Orthorhombic Ag3VSe4 from first principles

Ag3VSe4 was built from Ag3VSe4 (Cmm2; itself a constructed crystal) by rearranging the V and Ag atoms into a pattern of space group Imm2.

Method
PBEsol: plane-wave DFT (VASP), gave the structure
SevenNet-l3i5: machine-learned potential, relaxed for itself

Computing times, on virtual CPUs of a shared Intel Xeon server
Method | k-points | One run
PBEsol (VASP) | 5×5×5 | not given
HSE06 (VASP) | 3×3×3 | not given
SevenNet-l3i5 | n/a | under 1 s on 1 CPU
PBEsol+DMFT (w2dynamics) | 6×6×6 | 15 min on 16 CPUs
One run is the wall time to compute the 16-atom cell from scratch, at fixed geometry with those k-points, plus any analysis of its bands, orbitals and charges, which differs between methods. DMFT's k-points and times are for primitive cells, which can have fewer atoms, and one run covers its bands and all the iterations of its loop.

The density of states is a broadened average over interpolated bands, and can be 20% or more from the value at the Fermi level itself. Bulk Ag3VSe4 (Imm2 order) was computed with parallel spins. At its relaxed geometry under PBEsol, one antiparallel start ends about 30 meV per magnetic atom higher, and no other order was tried.

Properties
Property | PBEsol | SevenNet-l3i5
Formation energy (eV/atom) | −0.197 | −0.252
Spin moment per atom (μB) | 0.06 | n/a
Volume per atom (Å³) | 24.31 | 27.14
Density of states within 0.4 eV of E_F (states/eV per atom) | 0.33 | n/a

It has no band gap in PBEsol, and the states at the Fermi level are mainly V d, Se p and Ag d. Dynamical mean-field theory (PBEsol+DMFT in w2dynamics; U = 4.9 eV and J = 0.64 eV on V d; a static U of 3 eV on Se p) describes the paramagnet at 600 K. Such results depend on U and J, and some true Mott insulators stay metals. The paramagnet is a metal whose quasiparticles are damped, so its mass enhancement is rough. It has a mass enhancement of 1.8 and no large unscreened d moment.

Stability
At 0 K, SevenNet-l3i5 finds a vibration that is very soft or unstable. In PBEsol another ordering, of space group P-43m, lies 92 meV/atom lower.

Structure
The crystal is orthorhombic (Imm2). Its primitive cell in fractional coordinates:
a, b, c = 8.747, 8.241, 7.579 Å; α, β, γ = 117.38°, 90°, 122.05°
V 0.7386 0.4773 0.7386
V 0.9983 0.9967 0.9983
Ag 0.2455 0.4909 0.2455
Ag 0.4833 0.9666 0.4833
Ag 0.5054 0.5375 0.0218
Ag 0.0321 0.5375 0.5157
Ag 0.0321 0.5375 0.0218
Ag 0.5054 0.5375 0.5157
Se 0.873 0.7459 0.1186
Se 0.3896 0.7793 0.7022
Se 0.873 0.7459 0.6273
Se 0.3896 0.7793 0.0771
Se 0.8681 0.1898 0.0949
Se 0.4071 0.2545 0.6273
Se 0.3217 0.1898 0.0949
Se 0.8475 0.2545 0.6273